Relaxed structures: amorphous SiO2/HfO2 with an oxide layer of 75% Be and 25% Dy

Each slab has the added oxide between SiO2 below and HfO2 above. Learned potentials melted, quenched and relaxed it. DFT then relaxed only its middle, for up to 12 steps.

A slab (Be6Dy2Hf24O105Si24), relaxed in r2SCAN:
161
Lattice="10.5 0 0 0 10.5 0 0 0 28" pbc="T T F"
O 4.412 6.795 5.243
O 7.144 5.593 5.344
O 6.762 8.245 5.383
O 9.366 8.758 5.391
O 7.743 0.365 5.577
O 1.712 7.989 5.573
O 9.973 4.476 5.826
O 1.966 5.513 5.779
Si 6.051 6.814 5.758
Si 2.872 6.86 5.964
Si 7.913 9.271 5.972
O 7.751 3.126 6.122
Si 8.308 4.665 6.148
Si 0.274 8.526 6.211
O 5.55 1.588 6.253
Si 7.18 1.645 6.452
Si 0.908 4.649 6.685
O 0.64 10.018 6.702
O 3.124 0.401 6.803
O 1.903 3.441 7.208
Si 4.538 0.977 7.371
O 5.881 6.712 7.37
O 10.245 7.582 7.411
O 8.402 5.485 7.545
O 3.268 7.054 7.541
O 7.734 9.245 7.62
Si 1.796 0.036 7.673
O 4.245 4.676 7.746
O 7.498 1.3 8.03
O 0.429 5.288 8.117
Si 4.544 6.226 8.128
Si 3.195 3.532 8.22
Si 9.655 6.299 8.196
O 5.365 10.351 8.221
O 4.045 2.17 8.329
O 1.057 1.199 8.568
Si 6.973 10.341 8.579
O 2.264 9.379 8.719
O 7.228 3.329 9.586
O 4.697 6.724 9.637
O 2.844 3.884 9.762
O 9.299 6.545 9.755
O 9.373 1.555 10.016
Si 0.45 1.153 10.081
O 7.009 10.226 10.18
Be 5.982 3.401 10.353
Si 2.207 9.334 10.351
Si 8.444 2.796 10.465
O 0.81 10.157 10.7
O 4.868 2.336 10.909
O 9.326 4.067 10.9
O 5.15 4.643 10.896
Be 5.18 6.217 10.923
O 1.116 2.227 11.028
Si 3.869 3.648 10.972
O 2.159 7.82 10.965
Si 9.503 5.653 11.101
O 3.404 10.186 11.165
O 0.552 5.748 11.56
Dy 5.77 0.453 11.723
O 7.613 2.263 11.828
Be 2.012 2.419 12.121
Si 1.612 6.814 12.14
O 8.396 6.17 12.192
O 2.954 3.669 12.296
O 5.72 6.799 12.279
Be 2.831 10.483 12.593
O 2.779 6.062 13.033
Si 6.997 6.064 13.013
O 2.544 1.406 13.148
O 6.62 4.462 13.165
O 0.721 7.676 13.168
Si 7.261 2.983 13.269
Be 2.763 4.59 13.539
O 2.773 9.298 13.504
O 5.746 9.799 13.724
O 6.28 1.833 13.832
O 8.638 3.247 14.08
Dy 4.708 7.983 14.248
Si 1.434 8.671 14.219
O 6.977 6.801 14.45
O 0.517 2.111 14.461
Si 2.13 1.983 14.659
O 0.254 9.637 14.659
O 8.739 0.793 14.857
O 2.565 3.611 14.863
Si 9.506 2.215 14.98
Be 9.318 9.836 15.086
Hf 6.652 0.331 15.277
O 2.326 7.782 15.283
O 2.816 0.899 15.598
O 8.048 9.14 15.718
O 5.535 8.129 16.314
Hf 7.391 7.241 16.445
O 9.387 2.794 16.477
O 6.657 2.238 16.567
O 5.303 0.162 16.685
O 8.691 5.582 16.652
O 6.213 5.409 16.782
O 0.867 5.646 16.811
O 1.363 2.177 17.15
Hf 7.632 3.907 17.149
O 0.803 9.187 17.084
Hf 2.194 4.062 17.177
Hf 1.966 7.41 17.204
Hf 2.263 0.208 17.413
O 3.311 5.931 17.561
O 3.247 8.823 17.849
O 3.988 3.526 17.857
O 9.054 0.523 18.093
O 8.802 7.627 18.056
Hf 5.308 1.87 18.183
Hf 5.152 9.23 18.21
Hf 9.973 5.722 18.306
Hf 10.187 2.151 18.368
Hf 5.052 5.438 18.369
Hf 9.889 9.292 18.468
O 3.751 0.678 18.574
O 8.971 3.897 18.664
O 6.321 3.788 18.823
O 1.031 4.038 18.832
O 5.988 7.343 18.76
O 0.927 0.424 18.94
O 0.803 7.313 18.889
O 6.343 0.288 18.953
O 5.03 2.133 20.522
O 10.284 2.131 20.498
O 5.03 5.632 20.52
O 10.283 5.63 20.497
O 5.029 9.131 20.521
O 10.283 9.13 20.498
O 2.312 2.124 20.707
O 7.557 2.134 20.705
O 2.311 5.626 20.704
O 7.557 5.631 20.706
O 2.312 9.127 20.707
O 7.555 9.132 20.708
Hf 1.198 0.376 20.985
Hf 6.442 0.383 21.003
Hf 1.198 3.876 20.983
Hf 6.442 3.881 21.003
Hf 1.197 7.377 20.983
Hf 6.442 7.38 21.003
Hf 3.778 2.125 22.105
Hf 9.034 2.131 22.085
Hf 3.777 5.626 22.102
Hf 9.034 5.63 22.085
Hf 3.778 9.126 22.104
Hf 9.034 9.13 22.085
O 2.629 0.375 22.525
O 5.073 0.38 22.477
O 7.886 0.384 22.52
O 10.325 0.38 22.453
O 2.63 3.876 22.52
O 5.073 3.879 22.479
O 7.888 3.883 22.521
O 10.328 3.877 22.453
O 2.63 7.375 22.521
O 5.073 7.377 22.478
O 7.888 7.38 22.519
O 10.327 7.381 22.452

A slab (Be6Dy2Hf24O105Si24), relaxed in r2SCAN:
161
Lattice="10.5 0 0 0 10.5 0 0 0 28" pbc="T T F"
O 4.008 6.889 5.263
O 0.987 2.714 5.401
O 1.86 5.415 5.389
O 1.375 8.033 5.447
O 0.278 0.039 5.593
O 5.607 4.732 5.633
O 6.736 7.254 5.648
O 9.162 8.438 5.801
Si 2.464 6.873 5.86
O 5.872 1.86 5.984
Si 0.933 4.253 6.022
Si 5.41 6.345 5.957
O 9.908 4.815 6.128
Si 0.179 8.973 6.1
O 6.916 9.828 6.246
Si 1.073 1.298 6.253
Si 7.649 8.38 6.439
O 2.594 0.757 6.474
Si 6.163 3.413 6.45
O 7.766 3.491 6.469
Si 6.219 0.589 6.981
Si 8.824 4.387 7.268
O 2.664 7.051 7.48
O 1.383 4.031 7.552
O 5.21 6.527 7.556
O 4.829 0.07 7.677
O 0.377 8.959 7.698
O 0.527 1.597 7.782
Si 3.307 0.58 7.929
O 8.032 5.595 7.948
O 5.564 3.476 7.951
O 7.77 8.082 8.049
O 7.292 1.156 8.093
Si 3.836 6.4 8.407
Si 0.557 3.048 8.531
O 9.531 3.603 8.509
O 3.46 4.846 8.529
O 3.392 2.081 8.551
Si 4.21 3.451 8.815
O 2.446 10.055 8.891
Si 7.999 6.807 9.021
Si 1.082 9.229 9.105
Si 7.445 1.259 9.666
O 9.354 6.913 9.907
O 4.186 7.008 9.873
O 1.291 7.865 9.938
O 6.789 6.567 10.039
O 0.031 10.104 9.954
O 8.943 1.726 10.146
O 1.046 3.123 10.067
O 6.189 1.864 10.36
O 4.181 3.457 10.446
O 7.788 10.195 10.395
Si 9.36 0.278 10.775
Si 0.188 7.065 10.838
Si 5.498 7.124 10.867
O 0.815 5.592 11.134
Si 0.919 4.01 11.435
O 5.744 8.614 11.367
Be 6.534 9.865 11.425
Si 3.646 2.833 11.829
Be 6.318 1.983 11.894
O 3.387 1.229 11.992
O 5.4 6.099 12.164
O 10.405 7.906 12.202
O 9.716 0.264 12.306
O 7.343 3.141 12.299
O 2.285 3.637 12.268
O 10.105 3.587 12.296
O 6.363 0.504 12.439
O 2.382 9.378 12.749
O 4.947 3.037 12.807
Si 8.712 3.522 13.09
Hf 6.137 4.661 13.249
Si 3.065 0.26 13.272
Hf 0.441 9.507 13.295
O 8.159 4.942 13.665
Be 5.857 0.235 13.806
O 1.78 0.895 14.056
O 8.821 2.357 14.232
O 4.387 0.026 14.266
O 9.545 10.326 14.809
O 6.89 0.389 14.945
Si 8.406 0.96 14.942
O 1.342 6.118 15.017
Be 1.295 1.827 15.138
O 5.397 4.651 15.104
O 0.732 8.606 15.126
O 0.959 3.358 15.283
Be 1.843 7.531 15.342
Be 1.764 4.705 15.396
Dy 9.878 6.451 16.116
O 3.085 7.944 16.201
O 3.457 1.415 16.409
O 3.079 4.581 16.357
O 8.652 8.315 16.445
O 5.752 8.458 16.415
O 0.728 1.18 16.475
O 8.682 1.448 16.517
Hf 4.683 3.178 16.546
O 8.654 4.569 16.467
Dy 4.755 6.454 16.566
Hf 4.988 10.294 16.638
Hf 10.228 9.647 16.735
Hf 10.127 3.124 16.876
O 5.937 1.642 17.007
O 0.507 4.995 17.326
O 0.57 7.778 17.449
O 5.775 4.224 17.711
Hf 2.197 1.228 17.999
O 6.324 6.583 18.05
Hf 7.367 8.273 17.954
Hf 7.587 4.927 18.131
Hf 2.319 8.316 18.103
Hf 7.548 1.157 18.158
Hf 2.199 4.593 18.201
O 1.161 10.016 18.239
O 6.34 10.046 18.224
O 3.683 10.004 18.306
O 1.004 2.853 18.381
O 3.561 2.997 18.492
O 3.308 6.445 18.495
O 8.784 6.549 18.543
O 8.889 10.055 18.46
O 8.641 2.998 18.564
O 2.414 1.254 20.215
O 7.665 1.257 20.204
O 2.414 4.753 20.215
O 7.668 4.759 20.201
O 2.411 8.261 20.216
O 7.664 8.268 20.201
O 4.942 1.255 20.409
O 10.196 1.258 20.407
O 4.942 4.758 20.401
O 10.197 4.756 20.403
O 4.94 8.258 20.402
O 10.194 8.26 20.408
Hf 3.829 3.006 20.695
Hf 9.082 3.006 20.686
Hf 3.828 6.507 20.696
Hf 9.084 6.507 20.684
Hf 3.826 10.007 20.698
Hf 9.08 10.01 20.689
Hf 1.166 1.255 21.801
Hf 6.42 1.256 21.791
Hf 1.165 4.753 21.799
Hf 6.419 4.758 21.786
Hf 1.164 8.257 21.802
Hf 6.417 8.258 21.787
O 0.018 3.007 22.222
O 2.462 3.003 22.171
O 5.273 3.011 22.217
O 7.713 3.009 22.157
O 0.021 6.504 22.217
O 2.463 6.506 22.171
O 5.274 6.509 22.215
O 7.715 6.51 22.154
O 0.018 10.008 22.222
O 2.462 10.006 22.177
O 5.272 10.005 22.22
O 7.714 10.01 22.164

A slab (Be6Dy2Hf24O105Si24), relaxed in r2SCAN:
161
Lattice="10.5 0 0 0 10.5 0 0 0 28" pbc="T T F"
O 7.545 0.778 5.229
O 10.329 0.141 5.345
O 1.851 8.677 5.457
O 4.796 1.503 5.573
O 2.276 0.732 5.723
O 6.737 3.185 5.741
O 2.401 5.958 5.675
Si 8.825 0.057 5.957
Si 6.364 1.635 5.986
O 4.416 7.71 5.958
O 8.548 8.969 5.952
Si 2.773 7.508 6.11
Si 1.202 10.078 6.05
O 2.776 3.269 6.233
O 6.147 5.694 6.153
Si 3.366 1.736 6.34
Si 2.027 4.667 6.643
O 0.393 4.509 6.689
Si 6.69 4.343 6.853
O 9.346 6.672 6.894
Si 5.548 6.995 6.914
Si 8.456 7.984 7.218
O 8.212 4.478 7.396
O 6.854 7.806 7.426
O 8.913 0.657 7.49
Si 9.656 5.201 7.505
O 6.475 1.238 7.568
O 0.888 9.844 7.641
O 2.497 7.604 7.71
O 3.584 1.217 7.855
O 5.593 3.934 7.996
O 2.55 5.073 8.131
O 4.798 6.534 8.275
O 9.142 8.653 8.523
Si 7.773 1.135 8.552
Si 3.217 6.475 8.621
Si 0.05 9.358 8.943
O 10.115 5.268 9.052
Si 3.673 1.02 9.414
O 7.274 10.395 9.435
O 8.551 2.192 9.54
Si 5.199 3.767 9.564
O 0.56 7.855 9.711
O 4.557 10.243 9.774
O 2.136 0.849 9.876
O 4.468 2.337 10.053
Si 0.189 6.333 10.235
O 3.003 6.816 10.159
O 10.331 10.383 10.174
O 6.616 3.789 10.295
O 4.341 4.883 10.299
O 6.07 8.195 10.291
Si 6.032 9.769 10.26
O 1.367 5.254 10.868
Si 9.126 2.423 11.058
O 0.318 2.409 11.195
Si 3.068 5.487 11.223
Si 1.275 0.957 11.261
Be 6.005 7.346 11.506
O 9.825 6.46 11.618
O 6.277 0.086 11.674
Si 7.024 4.389 11.741
O 6.946 6.019 11.728
Be 9.909 9.861 11.656
O 8.566 3.774 11.785
Be 1.308 3.93 11.858
O 8.706 1.168 11.989
O 2.888 3.892 11.994
O 2.567 1.337 12.214
O 8.62 9.213 12.311
O 0.701 10.336 12.359
Si 7.652 0.06 12.557
O 3.402 6.385 12.551
Hf 4.257 2.351 12.661
O 5.993 3.674 12.813
O 6.067 8.083 12.87
Be 10.292 5.795 12.953
O 0.557 4.415 13.177
Hf 7.895 7.292 13.279
O 4.429 0.601 13.723
O 7.165 0.257 14.041
O 9.611 6.46 14.147
Si 3.426 6.973 14.081
O 3.7 8.6 14.099
Dy 2.33 10.419 14.061
O 7.258 5.539 14.275
O 1.444 2.205 14.513
O 4.17 3.096 14.459
Hf 5.609 9.499 14.481
Si 0.742 3.642 14.63
O 4.659 6.191 14.802
O 2.036 6.807 14.85
Hf 5.598 4.51 15.028
O 7.349 8.208 14.985
O 9.858 3.781 15.413
O 1.843 4.369 15.649
Hf 8.686 5.348 15.654
Be 1.691 5.925 16.012
O 2.579 0.583 16.113
Hf 2.948 2.602 16.097
Be 8.063 8.166 16.328
O 5.285 9.949 16.385
O 7.233 4.168 16.464
O 4.439 4.138 16.648
O 8.711 6.862 16.903
O 0.955 9.142 16.916
O 8.546 9.329 17.123
O 0.979 6.03 17.374
O 1.339 2.454 17.531
O 8.963 1.882 17.725
Hf 1.436 0.258 17.819
O 3.896 1.94 17.805
Hf 4.851 0.198 18.129
Dy 10.281 7.911 18.098
Hf 8.261 0.216 18.414
O 6.356 2.041 18.439
Hf 7.938 3.434 18.371
Hf 1.107 4.224 18.362
Hf 4.81 3.595 18.541
O 3.007 10.122 18.85
O 9.701 4.495 18.887
O 2.984 4.513 18.974
O 6.42 4.681 18.989
O 6.462 9.967 18.996
O 10.133 10.146 18.981
O 1.177 3.33 20.608
O 4.678 3.33 20.606
O 8.18 3.332 20.604
O 1.17 8.582 20.601
O 4.679 8.58 20.601
O 8.189 8.582 20.601
O 1.177 0.609 20.795
O 4.678 0.605 20.797
O 8.18 0.608 20.792
O 1.175 5.856 20.797
O 4.677 5.855 20.798
O 8.178 5.858 20.793
Hf 2.925 4.741 21.091
Hf 6.428 4.742 21.088
Hf 9.926 4.739 21.088
Hf 2.925 9.995 21.084
Hf 6.431 9.993 21.082
Hf 9.928 9.99 21.086
Hf 1.177 2.075 22.19
Hf 4.678 2.077 22.187
Hf 8.18 2.075 22.186
Hf 1.175 7.329 22.185
Hf 4.678 7.328 22.184
Hf 8.18 7.328 22.184
O 2.927 0.929 22.612
O 6.429 0.928 22.611
O 9.928 0.924 22.613
O 2.928 3.37 22.564
O 6.429 3.37 22.559
O 9.924 3.368 22.562
O 2.926 6.181 22.613
O 6.428 6.18 22.611
O 9.925 6.176 22.613
O 2.924 8.621 22.552
O 6.43 8.62 22.552
O 9.928 8.619 22.564

A slab (Be6Dy2Hf24O105Si24), relaxed in r2SCAN:
161
Lattice="10.5 0 0 0 10.5 0 0 0 28" pbc="T T F"
O 3.939 5.173 5.432
O 6.318 6.711 5.409
O 8.316 8.392 5.588
O 9.181 1.003 5.729
O 1.421 1.264 5.663
O 1.202 4.577 5.728
O 3.978 0.631 5.864
O 8.992 4.563 5.926
O 10.44 6.802 5.935
O 5.67 9.144 5.896
O 0.269 9.429 5.864
O 6.534 1.057 6.088
Si 5.37 5.598 6.101
Si 0.126 0.5 6.247
Si 6.825 8.054 6.17
O 6.305 4.277 6.257
Si 2.709 4.539 6.32
Si 9.786 8.22 6.294
Si 10.389 5.257 6.408
Si 5.329 0.082 6.538
Si 2.78 1.459 6.532
O 3.137 3.019 6.617
Si 7.97 1.132 6.811
Si 7.769 4.099 6.916
O 8.038 2.604 7.446
O 4.993 6.322 7.501
O 2.613 5.385 7.704
O 7.034 8.044 7.799
O 0.086 0.824 7.859
O 9.595 8.329 7.909
O 8.042 10.459 7.923
O 2.591 0.856 8.033
O 10.423 5.112 8.043
O 5.168 0.045 8.161
O 7.86 4.992 8.265
Si 3.793 6.082 8.545
Si 8.206 8.943 8.488
Si 1.27 0.757 8.96
O 3.189 7.552 8.971
Si 9.235 4.966 9.135
O 1.549 9.726 9.504
Si 4.937 0.408 9.704
O 4.238 5.226 9.807
Si 2.81 8.764 9.951
O 1.176 1.815 10.119
O 9.26 3.584 10.055
O 8.103 9.114 10.1
O 4.117 1.729 10.206
O 9.302 6.167 10.248
O 6.423 0.656 10.251
O 4.148 9.624 10.304
O 8.867 1.04 10.957
Si 7.652 10.43 10.993
Si 9.091 2.622 11.351
Si 4.143 5.21 11.443
O 2.319 8.207 11.384
Si 1.242 1.533 11.704
Si 4.186 2.226 11.772
O 2.562 5.091 11.848
Si 9.356 6.659 11.827
O 4.731 3.728 11.867
O 10.263 8.048 11.922
O 4.888 6.466 12.053
O 1.072 10.495 12.098
O 0.104 2.61 12.17
O 2.566 2.239 12.336
Si 1.118 8.826 12.255
O 7.065 9.977 12.436
O 8.154 2.989 12.572
O 7.974 6.955 12.55
O 4.851 1.135 12.699
O 10.056 5.472 12.732
Hf 1.294 4.411 13.13
Dy 6.137 7.832 13.083
Be 6.089 0.418 13.375
O 1.63 8.745 13.782
O 1.369 5.934 14.375
O 6.877 1.388 14.493
Hf 8.621 2.449 14.491
O 5.311 9.949 14.504
O 9.86 0.902 14.713
O 10.313 3.701 14.716
Dy 3.121 10.165 14.691
O 2.324 3.752 14.959
O 4.933 3.971 14.987
O 5.526 7.241 15.016
Hf 9.847 5.709 15.141
Be 0.784 8.657 15.055
Be 3.713 3.095 15.158
O 7.684 4.265 15.24
O 10.212 7.672 15.332
O 3.788 1.578 15.578
Be 2.159 5.312 15.563
Hf 5.644 0.899 15.94
Be 0.935 3.497 15.884
Si 6.198 4.175 15.919
O 1.286 9.758 16.068
O 0.805 5.017 16.629
O 3.143 5.991 16.576
O 3.724 9.078 16.554
Hf 10.117 0.554 16.666
O 8.683 2.062 16.661
Hf 4.768 7.255 16.724
O 0.961 2.259 16.803
O 8.873 6.302 16.797
O 6.138 2.79 16.89
Be 9.846 7.785 16.922
O 9.042 9.262 16.937
O 6.024 5.375 17.042
O 6.446 0.309 17.66
O 0.826 7.655 17.788
O 6.346 7.759 17.945
Hf 2.205 9.252 17.982
Hf 7.561 2.206 18.247
Hf 1.954 5.928 18.214
Hf 7.598 5.988 18.234
Hf 7.653 9.288 18.349
O 0.837 0.26 18.367
Hf 1.873 2.009 18.561
O 3.313 0.627 18.652
O 2.553 3.995 18.694
O 8.232 4.069 18.708
O 3.305 7.501 18.682
O 8.716 0.598 18.777
O 8.709 7.581 18.852
O 5.229 2.292 20.337
O 10.479 2.291 20.335
O 5.23 5.797 20.337
O 10.48 5.8 20.333
O 5.23 9.298 20.337
O 10.481 9.298 20.334
O 2.702 2.301 20.531
O 7.951 2.302 20.531
O 2.703 5.8 20.532
O 7.951 5.801 20.529
O 2.702 9.3 20.53
O 7.953 9.299 20.53
Hf 3.818 0.55 20.82
Hf 9.068 0.551 20.818
Hf 3.816 4.051 20.824
Hf 9.065 4.052 20.82
Hf 3.817 7.552 20.821
Hf 9.068 7.551 20.818
Hf 1.232 2.298 21.92
Hf 6.482 2.298 21.922
Hf 1.231 5.8 21.919
Hf 6.482 5.8 21.922
Hf 1.232 9.299 21.919
Hf 6.484 9.299 21.921
O 2.379 0.55 22.344
O 7.63 0.549 22.344
O 5.189 0.551 22.293
O 10.438 0.55 22.291
O 2.379 4.05 22.347
O 5.189 4.05 22.295
O 7.63 4.051 22.347
O 10.439 4.052 22.289
O 2.379 7.549 22.345
O 7.631 7.548 22.346
O 5.189 7.553 22.293
O 10.438 7.552 22.291

A slab (Be6Dy2Hf24O105Si24), relaxed in r2SCAN:
161
Lattice="10.5 0 0 0 10.5 0 0 0 28" pbc="T T F"
O 1.486 5.811 5.137
O 1.448 0.438 5.431
O 2.027 2.975 5.393
O 0.643 8.482 5.494
O 9.312 0.175 5.812
O 3.98 1.221 5.808
O 10.128 4.132 5.89
Si 1.259 4.335 5.85
O 6.756 0.891 5.974
Si 1.515 7.2 6.046
Si 2.407 1.551 6.127
O 5.111 9.277 6.055
Si 0.287 9.986 6.053
O 3.102 7.544 6.26
Si 5.26 0.381 6.379
Si 8.188 0.898 6.786
Si 4.492 8.036 6.938
O 8.543 2.497 7.113
Si 9.067 4.085 7.145
O 7.865 5.227 7.067
O 5.612 6.841 7.134
O 1.867 4.511 7.354
O 0.76 6.857 7.452
O 0.387 9.993 7.676
O 2.063 1.444 7.757
Si 6.961 6.324 7.932
O 5.217 0.581 7.98
O 8.077 10.421 8.131
Si 0.943 5.465 8.273
O 10.018 4.666 8.396
O 7.754 7.709 8.365
O 4.125 8.691 8.395
Si 0.948 0.635 8.677
O 10.111 1.581 9.007
Si 7.767 9.159 9.067
Si 4.861 9.972 9.088
O 6.615 5.414 9.242
O 1.6 5.683 9.709
O 6.295 9.396 9.691
O 8.163 3.202 9.955
O 1.48 0.216 10.108
O 8.962 9.065 10.155
Si 9.461 2.279 10.342
O 4.264 0.209 10.401
Si 7.086 4.364 10.381
Be 2.556 5.67 10.763
O 5.728 3.748 11.018
O 0.315 2.79 11.12
O 9.053 1.164 11.519
O 7.886 5.208 11.501
O 4.013 8.512 11.652
Si 9.368 8.736 11.659
Hf 0.851 0.996 11.84
O 3.565 5.947 11.773
Si 4.06 10.12 11.903
O 9.578 7.148 11.958
O 0.207 9.477 12.161
O 2.65 0.179 12.493
Si 5.423 3.556 12.619
Si 8.636 6.026 12.615
Si 3.65 7.284 12.643
O 8.151 9.167 12.641
O 3.858 3.297 12.984
O 5.224 10.327 13.057
Dy 7.532 0.743 13.22
O 6.425 2.472 13.179
O 5.795 4.96 13.325
O 2.267 7.63 13.349
O 1.392 4.125 13.425
O 7.474 6.854 13.53
O 9.424 5.124 13.654
O 4.9 7.402 13.814
Be 7.618 8.393 13.81
Hf 1.417 9.296 13.941
O 0.566 0.854 13.961
Si 2.872 3.916 14.134
Si 6.008 6.232 14.198
Si 0.159 4.438 14.437
O 3.329 5.298 14.819
O 10.054 3.053 15.046
O 7.004 9.099 14.972
Hf 4.938 9.542 15.04
O 8.74 0.673 15.103
O 2.977 9.847 15.063
Si 10.183 1.434 15.216
O 2.564 2.845 15.319
O 0.506 8.517 15.412
O 0.702 5.449 15.599
O 6.358 6.053 15.716
Be 2.4 5.687 16.023
O 5.738 0.489 16.112
Be 0.456 7.069 16.108
O 0.457 1.166 16.648
O 4.528 8.531 16.819
O 2.002 7.064 16.878
O 9.517 7.125 16.918
Hf 7.385 10.185 16.852
Hf 2.195 2.664 17.239
Dy 2.404 9.359 17.166
Hf 7.584 6.289 17.28
O 3.258 1.015 17.355
O 8.306 4.367 17.407
O 2.856 4.687 17.375
O 8.231 1.414 17.496
O 7.144 8.252 17.602
Be 7.607 2.928 18.024
Be 2.148 6.206 18.224
O 5.944 2.954 18.294
O 0.584 2.963 18.448
O 5.901 6.147 18.462
O 0.657 9.637 18.453
Hf 9.875 1.043 18.588
Hf 4.769 1.169 18.646
Hf 5.279 8.297 18.644
O 6.136 10.217 18.589
Hf 4.553 4.647 18.674
Hf 9.884 4.594 18.725
Hf 9.995 8.023 18.703
O 0.702 6.179 18.866
O 8.779 9.804 19.05
O 3.446 2.857 19.113
O 3.67 9.691 19.123
O 8.622 6.346 19.194
O 3.424 6.367 19.164
O 8.685 2.853 19.267
O 4.636 1.074 20.787
O 9.883 1.083 20.775
O 4.64 4.576 20.785
O 9.885 4.581 20.779
O 4.641 8.069 20.79
O 9.888 8.078 20.78
O 2.11 1.069 20.971
O 7.356 1.084 20.979
O 2.11 4.569 20.973
O 7.358 4.586 20.984
O 2.114 8.068 20.978
O 7.358 8.081 20.982
Hf 3.226 2.821 21.265
Hf 8.472 2.833 21.264
Hf 3.228 6.317 21.268
Hf 8.474 6.332 21.268
Hf 3.226 9.82 21.27
Hf 8.471 9.833 21.262
Hf 0.636 1.071 22.359
Hf 5.888 1.079 22.373
Hf 0.637 4.569 22.363
Hf 5.887 4.579 22.375
Hf 0.638 8.069 22.364
Hf 5.889 8.076 22.377
O 4.593 2.828 22.742
O 9.844 2.829 22.735
O 9.842 6.327 22.741
O 4.59 9.826 22.748
O 9.841 9.833 22.733
O 1.786 2.818 22.786
O 7.036 2.83 22.795
O 1.783 6.316 22.787
O 4.59 6.32 22.75
O 7.036 6.332 22.801
O 1.781 9.819 22.787
O 7.033 9.83 22.792

A slab (Be6Dy2Hf24O105Si24), relaxed in r2SCAN:
161
Lattice="10.5 0 0 0 10.5 0 0 0 28" pbc="T T F"
O 3.78 10.468 5.274
O 1.109 0.936 5.352
O 6.567 9.819 5.532
O 9.047 0.356 5.563
O 8.426 7.992 5.691
Si 2.573 0.771 6.033
Si 8.095 9.594 6.065
Si 10.237 1.318 6.187
O 10.096 2.97 6.198
O 6.473 6.124 6.189
Si 5.128 10.182 6.198
O 3.135 2.263 6.372
O 8.878 5.301 6.436
Si 7.968 6.648 6.546
O 5.051 3.951 6.717
O 5.435 1.147 6.88
O 4.681 8.892 7.083
Si 4.541 2.48 7.168
Si 9.962 4.317 7.16
Si 5.628 5.337 7.34
O 0.673 5.413 7.439
O 2.347 10.496 7.469
O 10.433 0.871 7.742
O 8.275 9.634 7.677
O 4.578 6.407 7.948
O 2.32 7.533 7.858
O 7.896 7.128 8.116
Si 3.906 7.888 8.097
Si 0.96 6.769 8.333
O 10.276 7.886 8.321
O 6.603 4.826 8.539
Si 1.273 0.52 8.573
O 9.624 3.639 8.607
Si 8.754 8.41 8.629
O 4.354 2.448 8.774
O 7.309 2.114 8.963
Be 5.992 1.464 9.154
O 1.912 1.804 9.358
Si 8.559 2.893 9.605
O 4.082 8.417 9.585
O 5.382 0.228 9.671
O 1.054 9.896 9.71
Si 3.139 2.706 9.923
O 1.227 6.403 9.902
O 2.86 4.258 9.981
O 8.276 8.645 10.149
Si 6.671 4.97 10.169
O 9.494 1.812 10.411
Si 4.628 9.633 10.494
O 7.96 4.068 10.588
O 6.815 6.535 10.589
Be 3.936 5.053 10.695
O 5.32 4.501 10.856
Si 7.171 7.97 11.154
Si 1.656 9.798 11.228
Si 1.891 6.677 11.347
O 3.262 10.153 11.259
O 3.623 2.232 11.417
O 5.8 8.888 11.447
O 3.538 6.36 11.539
O 1.653 8.248 11.683
Si 9.628 1.057 11.816
O 0.721 0.44 12.037
O 8.542 10.401 12.123
O 1.234 5.709 12.456
O 7.809 7.889 12.633
O 5.349 0.604 12.731
Si 4.291 1.81 12.821
Be 8.935 9.051 12.78
O 9.323 2.088 13.033
Be 4.237 6.185 13.027
Be 5.513 9.6 13.088
O 10.28 8.732 13.316
O 5.261 2.919 13.515
O 4.475 8.527 13.67
O 5.705 6.128 13.808
Si 1.729 5.031 13.887
O 3.406 5.15 13.873
Dy 7.417 1.213 14.039
O 3.127 1.507 13.973
O 1.19 3.564 14.153
O 6.714 9.605 14.182
Dy 0.423 1.63 14.482
Hf 6.837 7.715 14.602
Hf 5.385 4.392 14.807
Hf 0.467 7.914 14.868
O 9.1 0.199 15.002
O 1.159 6.094 14.967
O 8.722 7.165 15
Si 3.925 8.803 15.175
O 7.266 3.859 15.27
O 2.323 8.596 15.285
Si 3.368 1.219 15.6
O 4.205 10.348 15.658
O 5.055 8.056 16.126
O 1.858 1.245 16.163
O 7.16 1.409 16.376
O 4.295 2.268 16.441
O 9.88 2.044 16.578
O 4.477 4.761 16.589
O 10.228 8.635 16.645
O 9.818 5.152 16.78
Hf 8.509 3.544 16.903
O 7.474 8.574 16.889
Hf 8.574 10.429 16.899
Hf 8.791 6.947 17.016
O 7.199 5.8 17.212
Be 3.608 3.498 17.349
O 2.026 3.538 17.768
Hf 5.876 1.62 18.055
Hf 0.842 1.657 18.077
O 1.852 6.879 18.068
Hf 5.73 8.852 18.091
O 7.032 3.365 18.23
Hf 5.636 5.142 18.205
Hf 0.833 5.153 18.169
Hf 1 8.68 18.27
O 1.862 10.419 18.341
O 7.07 10.493 18.398
O 9.846 0.065 18.497
O 4.609 10.445 18.538
O 4.527 3.373 18.676
O 9.966 3.448 18.669
O 4.943 6.996 18.665
O 9.859 7.019 18.696
O 0.566 1.702 20.266
O 5.819 1.702 20.271
O 0.569 5.198 20.264
O 5.818 5.204 20.272
O 0.568 8.699 20.265
O 5.821 8.699 20.27
O 3.293 1.705 20.468
O 8.539 1.703 20.459
O 3.291 5.206 20.466
O 8.541 5.206 20.459
O 3.291 8.707 20.467
O 8.543 8.703 20.46
Hf 9.655 3.454 20.745
Hf 9.657 6.954 20.746
Hf 9.656 10.455 20.747
Hf 4.407 3.456 20.756
Hf 4.405 6.957 20.758
Hf 4.407 10.455 20.759
Hf 1.82 1.704 21.852
Hf 7.073 1.702 21.853
Hf 1.819 5.202 21.852
Hf 7.074 5.204 21.853
Hf 1.818 8.703 21.853
Hf 7.075 8.7 21.853
O 0.526 3.454 22.22
O 5.779 3.456 22.229
O 0.525 6.954 22.221
O 5.779 6.958 22.228
O 0.527 10.453 22.221
O 5.781 10.453 22.228
O 2.967 3.454 22.28
O 8.22 3.454 22.272
O 2.965 6.954 22.281
O 8.222 6.952 22.276
O 2.966 10.455 22.283
O 8.222 10.453 22.275
